Relaxed point defects in ZnIn2SnP4 (I-42m)

Each is one defect in a periodic cell, named by the atoms that it adds and removes. Nearby atoms may have rearranged, and its site needn't be the most stable one. Unless it was free, the lattice is the bulk crystal's, which may come from another functional.

O in place of one P atom (In12OP23Sn6Zn6, charge -2, atomic moments summing to 0.5 μB), relaxed in r2SCAN:
48
Lattice="2.8881 -8.6642 -5.7944 2.8881 8.6642 -5.7944 8.6642 -2.8881 5.7944" pbc="T T T"
Zn 5.75 0.048 -11.39
O 6.524 0.915 -9.78
In 5.806 2.667 -8.791
In 5.776 -2.895 -8.649
P 7.305 -1.418 -7.236
P 4.359 -4.297 -7.099
P 4.247 1.493 -7.146
Zn 8.71 -2.796 -5.852
Zn 2.947 -2.898 -5.787
Sn 5.783 0.001 -5.806
Zn 2.884 2.917 -5.786
Sn 5.73 -5.949 -5.545
P 7.357 -4.195 -4.505
P 12.995 -4.332 -4.391
P 4.296 -1.476 -4.384
P 10.095 -1.456 -4.432
P 7.294 1.52 -4.444
P 4.281 4.314 -4.435
In 5.505 -8.435 -3.146
In 8.637 -5.709 -2.936
In 5.837 -2.926 -2.942
In 11.534 -2.895 -2.888
In 8.671 0.007 -2.921
In 2.935 0.058 -2.851
In 5.784 2.919 -2.929
P 7.068 -7.131 -1.518
P 4.409 -4.487 -1.5
P 7.176 -1.393 -1.38
P 10.164 1.413 -1.393
P 4.445 1.451 -1.38
P 7.19 4.423 -1.411
P 10.235 -10.141 -1.311
P 10.17 -4.404 -1.348
P 1.373 -1.265 -1.301
Sn 8.665 -8.562 -0.057
Zn 5.8 -5.762 -0.052
Sn 2.918 -2.896 -0.085
Sn 8.689 -2.871 0.012
Zn 5.761 0.001 -0.032
Sn 8.627 2.874 -0.004
P 10.247 -7.16 1.435
P 7.165 -4.361 1.388
P 10.177 -1.358 1.403
P 4.318 -1.311 1.373
P 7.15 1.373 1.395
In 8.718 -5.719 2.936
In 5.793 -2.789 2.908
In 8.707 0.058 2.953

O in place of one P atom (In12OP23Sn6Zn6, atomic moments summing to 0.6 μB), loosely relaxed in r2SCAN:
48
Lattice="2.8881 -8.6642 -5.7944 2.8881 8.6642 -5.7944 8.6642 -2.8881 5.7944" pbc="T T T"
In 5.758 -2.936 -8.684
P 7.248 -1.476 -7.224
P 4.295 1.476 -7.225
P 4.279 -4.318 -7.148
Zn 8.663 -2.872 -5.851
Sn 5.753 -0.016 -5.804
Sn 5.642 -5.917 -5.653
Zn 2.995 -8.558 -5.6
P 7.259 -4.274 -4.471
P 13.066 -4.27 -4.394
P 4.26 -1.517 -4.424
P 10.035 -1.499 -4.439
P 7.259 1.494 -4.434
P 4.277 4.262 -4.435
O 4.164 -7.386 -4.275
In 5.606 -8.599 -3.042
In 2.952 -5.948 -3.037
In 8.649 -5.75 -2.946
In 5.798 -2.899 -2.929
In 11.521 -2.908 -2.909
In 2.905 0.005 -2.896
In 8.653 0.003 -2.914
In 5.761 2.88 -2.895
P 7.102 -7.161 -1.476
P 4.391 -4.449 -1.466
P 10.145 -4.406 -1.384
P 7.158 -1.39 -1.389
P 4.361 1.404 -1.361
P 10.17 1.388 -1.396
P 7.173 4.391 -1.4
P 10.215 -10.15 -1.327
P 1.401 -1.34 -1.322
Sn 8.617 -8.651 -0.055
Zn 5.774 -5.781 -0.023
Zn 11.55 -5.796 -0.024
Sn 2.9 -2.933 -0.048
Sn 8.664 -2.886 -0.017
Zn 5.772 0.014 -0.029
Zn 11.566 -0.01 -0.035
Sn 8.685 2.905 -0.022
P 4.349 -1.364 1.348
P 10.179 -7.212 1.357
P 7.167 -4.384 1.375
P 10.172 -1.393 1.363
P 7.173 1.4 1.356
In 8.695 -5.761 2.915
In 5.792 -2.852 2.912
In 8.672 0.017 2.881

O in place of one P atom (In24OP47Sn12Zn12, charge +1), relaxed in r2SCAN:
96
Lattice="-8.6642 -8.6642 -5.7944 8.6642 -8.6642 -5.7944 5.7762 -5.7762 11.5889" pbc="T T T"
O 1.799 -15.534 -9.938
In 0.179 -14.499 -8.779
P 1.503 -18.742 -7.258
P -1.415 -15.832 -7.259
P 1.534 -13.058 -7.18
Zn -2.847 -14.456 -5.85
Zn 2.885 -14.443 -5.778
Sn -0.006 -11.57 -5.801
Sn 5.739 -11.591 -5.804
Zn -2.883 -8.682 -5.802
Zn 2.883 -8.668 -5.797
P 4.266 -18.832 -4.412
P 1.487 -15.827 -4.413
P 4.263 -13.068 -4.4
P -1.533 -13.038 -4.426
P 1.502 -10.069 -4.431
P 7.227 -10.107 -4.383
P -4.347 -9.996 -4.437
P -1.502 -7.29 -4.424
P 4.256 -7.281 -4.406
In -5.826 -8.49 -2.987
In 2.886 -17.32 -2.891
In -0.022 -14.428 -2.9
In 5.78 -14.447 -2.889
In 2.878 -11.555 -2.889
In 8.679 -11.582 -2.885
In -2.932 -11.518 -2.906
In -0.002 -8.683 -2.907
In 5.751 -8.659 -2.885
In -2.86 -5.777 -2.891
In 2.867 -5.786 -2.881
P 4.378 -21.704 -1.399
P 1.393 -18.719 -1.369
P 4.383 -15.934 -1.368
P 1.375 -12.943 -1.374
P 7.155 -12.938 -1.365
P -1.404 -10.169 -1.385
P 4.384 -10.173 -1.369
P 1.374 -7.188 -1.371
P -4.394 -7.133 -1.383
P -1.378 -4.405 -1.358
P 4.388 -4.397 -1.386
Zn -5.782 -11.507 -0.055
Zn 5.766 -17.324 0.003
Sn 2.879 -14.438 0.012
Sn 8.667 -14.441 -0.006
Zn -0.012 -11.55 0
Zn 5.76 -11.557 0.023
Sn -2.906 -8.676 -0.005
Sn 2.882 -8.679 0.015
Sn 8.661 -8.667 0.001
Zn -0.007 -5.814 0.022
Sn 2.878 -2.918 0.006
P 10.162 -12.904 1.342
P 4.419 -7.173 1.346
P 4.451 -18.79 1.367
P 1.413 -15.97 1.393
P 7.164 -15.94 1.371
P -1.388 -12.956 1.37
P 4.355 -12.935 1.411
P 1.37 -10.176 1.393
P 7.167 -10.168 1.379
P -1.402 -7.201 1.403
P 1.387 -4.416 1.385
In 2.934 -17.373 2.899
In 8.672 -17.302 2.903
In 0.01 -14.444 2.887
In 5.774 -14.44 2.893
In 11.535 -14.429 2.855
In -2.869 -11.556 2.883
In 2.836 -11.56 2.948
In 8.664 -11.553 2.901
In -0.015 -8.711 2.943
In 5.772 -8.672 2.898
In 2.909 -5.804 2.885
P 4.283 -15.84 4.409
P 10.061 -15.81 4.411
P 7.277 -13.058 4.411
P 4.267 -10.059 4.418
P 1.498 -7.29 4.411
P 7.276 -7.283 4.414
P 4.266 -4.278 4.402
P 1.43 -13.072 4.495
P -1.519 -10.12 4.498
Sn 5.773 -11.562 5.789
Sn 11.536 -11.57 5.808
Zn 2.885 -8.671 5.79
Zn 8.665 -8.666 5.802
Sn 5.769 -5.783 5.781
Sn -0.037 -11.591 5.962
P 7.274 -10.065 7.169
P 1.511 -10.049 7.205
P 4.267 -7.281 7.168
In 5.757 -8.694 8.67
P 7.174 -7.188 10.188
Zn 5.474 -6.087 11.33

O in place of one P atom (In12OP23Sn6Zn6, charge +1), relaxed in HSE06:
48
Lattice="2.8881 -8.6642 -5.7944 2.8881 8.6642 -5.7944 8.6642 -2.8881 5.7944" pbc="T T T"
In 5.79 -2.945 -8.631
P 4.381 1.503 -7.27
P 7.261 -1.393 -7.249
P 4.288 -4.349 -7.076
Zn 8.66 -2.84 -5.856
Zn 2.935 2.883 -5.857
Zn 2.902 -2.86 -5.783
Sn 5.777 0.023 -5.788
Zn 8.666 2.901 -5.764
Sn 5.758 5.743 -5.773
Sn 5.763 -5.788 -5.599
P 7.298 -4.227 -4.377
P 4.295 -1.464 -4.391
P 10.048 -1.481 -4.429
P 7.246 1.506 -4.378
P 4.269 4.254 -4.394
P 12.999 -4.365 -4.344
O 4.711 -6.838 -4.125
In 5.725 -8.48 -2.977
In 3.076 -5.811 -2.978
In 8.708 -5.72 -2.873
In 11.543 -2.853 -2.904
In 5.805 -2.832 -2.869
In 2.895 0.027 -2.879
In 8.667 0.013 -2.901
In 8.612 5.783 -2.913
In 5.731 2.865 -2.839
P 10.136 -10.147 -1.403
P 7.185 -7.127 -1.388
P 4.417 -4.355 -1.38
P 10.184 -4.334 -1.352
P 1.416 -1.436 -1.4
P 7.199 -1.371 -1.352
P 10.159 1.4 -1.386
P 7.163 4.364 -1.375
P 4.316 1.391 -1.267
Zn 11.247 5.451 -0.244
Sn 8.653 -8.66 -0.008
Sn 8.677 -2.868 0.026
Zn 5.783 -0.014 0.028
Sn 8.633 2.848 0.004
P 10.225 -7.229 1.363
P 7.181 -4.367 1.398
P 4.306 -1.352 1.382
P 10.2 -1.381 1.374
P 7.164 1.385 1.426
In 8.684 -5.823 2.866
In 8.709 -0.003 2.898

O in place of one P atom (In12OP23Sn6Zn6, atomic moments summing to 0.6 μB), loosely relaxed in HSE06:
48
Lattice="2.8881 -8.6642 -5.7944 2.8881 8.6642 -5.7944 8.6642 -2.8881 5.7944" pbc="T T T"
In 5.763 -2.934 -8.682
P 4.283 -4.33 -7.162
P 7.238 -1.463 -7.221
P 4.304 1.457 -7.229
Zn 8.663 -2.88 -5.851
Sn 5.759 -0.011 -5.792
Sn 5.649 -5.907 -5.667
Zn 3 -8.553 -5.603
P 7.254 -4.291 -4.463
P 13.069 -4.278 -4.392
P 4.264 -1.507 -4.421
P 10.041 -1.488 -4.438
P 7.26 1.491 -4.424
P 4.282 4.273 -4.435
O 4.171 -7.379 -4.254
In 5.603 -8.6 -3.036
In 2.951 -5.949 -3.031
In 8.652 -5.752 -2.941
In 5.796 -2.899 -2.935
In 11.523 -2.908 -2.919
In 2.904 0.003 -2.893
In 8.656 0.003 -2.912
In 5.759 2.882 -2.9
P 7.119 -7.186 -1.481
P 4.367 -4.429 -1.475
P 10.13 -4.38 -1.386
P 7.172 -1.412 -1.394
P 4.355 1.412 -1.367
P 10.155 1.415 -1.403
P 7.187 4.375 -1.41
P 10.202 -10.142 -1.335
P 1.407 -1.356 -1.328
Sn 8.627 -8.653 -0.045
Zn 5.768 -5.783 -0.041
Zn 11.547 -5.794 -0.034
Sn 2.899 -2.924 -0.038
Sn 8.662 -2.883 0.006
Zn 5.769 0.004 -0.034
Zn 11.564 -0.004 -0.045
Sn 8.682 2.909 -0.006
P 10.18 -7.221 1.366
P 7.163 -4.386 1.375
P 4.338 -1.372 1.365
P 10.174 -1.397 1.371
P 7.173 1.406 1.359
In 8.698 -5.757 2.905
In 5.795 -2.854 2.907
In 8.666 0.011 2.875

O in place of one P atom (In12OP23Sn6Zn6, charge -1), loosely relaxed in HSE06:
48
Lattice="2.8881 -8.6642 -5.7944 2.8881 8.6642 -5.7944 8.6642 -2.8881 5.7944" pbc="T T T"
Zn 5.819 0.047 -11.366
In 8.426 0.06 -8.856
In 5.833 2.653 -8.841
In 5.761 -2.909 -8.695
P 4.365 -4.308 -7.157
P 7.257 -1.482 -7.203
P 4.281 1.469 -7.198
Zn 2.937 -2.907 -5.842
Zn 8.718 -2.847 -5.845
Sn 5.762 -0.017 -5.803
Sn 5.657 -5.909 -5.544
P 7.333 -4.221 -4.503
P 7.282 1.496 -4.462
P 4.285 4.29 -4.451
P 13 -4.323 -4.412
P 4.275 -1.491 -4.398
P 10.086 -1.454 -4.441
O 3.813 -7.729 -3.988
In 8.647 -5.72 -2.963
In 5.837 -2.907 -2.961
In 11.531 -2.906 -2.908
In 8.66 0.009 -2.929
In 2.942 0.051 -2.862
In 5.776 2.888 -2.936
P 7.12 -7.188 -1.527
P 4.373 -4.435 -1.513
P 10.138 -4.386 -1.374
P 7.173 -1.397 -1.394
P 10.156 1.419 -1.415
P 4.382 1.497 -1.374
P 7.198 4.383 -1.433
P 10.212 -10.135 -1.338
P 1.41 -1.342 -1.339
Sn 8.642 -8.621 -0.066
Zn 5.786 -5.78 -0.081
Sn 2.907 -2.929 -0.068
Zn 5.742 0.031 -0.061
Sn 8.676 -2.867 -0.001
Zn 11.549 0 -0.03
Sn 8.64 2.874 -0.016
P 4.324 -1.363 1.345
P 10.212 -7.22 1.355
P 7.172 -4.377 1.359
P 10.17 -1.385 1.393
P 7.156 1.382 1.372
In 8.717 -5.754 2.889
In 5.802 -2.835 2.891
In 8.701 0.053 2.917

O in place of one P atom (In12OP23Sn6Zn6, charge -3), loosely relaxed in HSE06:
48
Lattice="2.8881 -8.6642 -5.7944 2.8881 8.6642 -5.7944 8.6642 -2.8881 5.7944" pbc="T T T"
Zn 5.719 0.049 -11.395
O 6.466 0.91 -9.772
In 5.825 2.656 -8.766
In 5.782 -2.888 -8.653
P 7.3 -1.386 -7.252
P 4.375 -4.307 -7.11
P 4.252 1.465 -7.142
Zn 8.729 -2.77 -5.869
Zn 2.951 -2.914 -5.771
Sn 5.787 -0.006 -5.789
Zn 2.888 2.921 -5.785
Sn 5.706 -5.969 -5.541
P 7.356 -4.206 -4.557
P 12.978 -4.344 -4.388
P 4.306 -1.476 -4.363
P 10.133 -1.43 -4.436
P 7.311 1.506 -4.442
P 4.291 4.342 -4.441
In 5.474 -8.375 -3.18
In 5.845 -2.974 -2.96
In 5.781 2.919 -2.956
In 8.588 -5.709 -2.939
In 11.512 -2.903 -2.888
In 8.678 -0.019 -2.92
In 2.928 0.065 -2.842
P 7.027 -7.14 -1.552
P 4.451 -4.541 -1.518
P 7.169 -1.424 -1.384
P 10.144 1.429 -1.393
P 4.442 1.475 -1.386
P 7.198 4.4 -1.43
P 10.26 -10.156 -1.329
P 10.148 -4.417 -1.345
P 1.355 -1.22 -1.289
Sn 8.728 -8.506 -0.077
Sn 2.942 -2.879 -0.136
Zn 5.835 -5.766 -0.047
Sn 8.677 -2.887 0.017
Zn 5.742 -0.01 -0.022
Sn 8.611 2.869 0.01
P 7.178 -4.361 1.42
P 10.17 -1.371 1.398
P 4.296 -1.302 1.405
P 7.136 1.38 1.412
P 10.293 -7.139 1.528
In 5.79 -2.773 2.909
In 8.743 -5.705 2.969
In 8.71 0.052 2.952

O in place of one P atom (In12OP23Sn6Zn6, charge -2, atomic moments summing to 0.5 μB), relaxed in HSE06:
48
Lattice="2.8881 -8.6642 -5.7944 2.8881 8.6642 -5.7944 8.6642 -2.8881 5.7944" pbc="T T T"
Zn 5.759 0.061 -11.387
O 6.539 0.929 -9.767
In 5.81 2.664 -8.787
In 5.776 -2.889 -8.654
P 7.289 -1.408 -7.232
P 4.384 -4.315 -7.112
P 4.258 1.473 -7.149
Zn 8.717 -2.794 -5.856
Zn 2.95 -2.913 -5.796
Sn 5.781 -0.003 -5.789
Sn 5.714 -5.953 -5.535
P 7.351 -4.207 -4.521
P 12.994 -4.331 -4.39
P 4.295 -1.48 -4.377
P 10.108 -1.44 -4.426
P 7.305 1.512 -4.449
P 4.288 4.327 -4.435
In 5.498 -8.437 -3.135
In 5.839 -2.938 -2.952
In 8.625 -5.706 -2.938
In 11.529 -2.9 -2.889
In 8.67 0.004 -2.915
In 5.789 2.913 -2.946
In 2.943 0.062 -2.846
P 7.082 -7.153 -1.524
P 4.389 -4.467 -1.505
P 7.179 -1.411 -1.384
P 10.151 1.431 -1.392
P 4.433 1.485 -1.382
P 7.197 4.401 -1.422
P 10.229 -10.13 -1.328
P 10.153 -4.398 -1.348
P 1.385 -1.274 -1.308
Sn 8.678 -8.564 -0.053
Zn 5.806 -5.755 -0.069
Sn 2.921 -2.886 -0.078
Sn 8.682 -2.874 0.017
Zn 5.753 0.007 -0.037
Zn 11.547 0.025 0.007
Sn 8.625 2.879 0.008
P 10.241 -7.173 1.448
P 7.169 -4.354 1.398
P 10.17 -1.374 1.411
P 4.305 -1.313 1.386
P 7.147 1.385 1.401
In 8.721 -5.717 2.935
In 5.789 -2.789 2.908
In 8.71 0.063 2.947
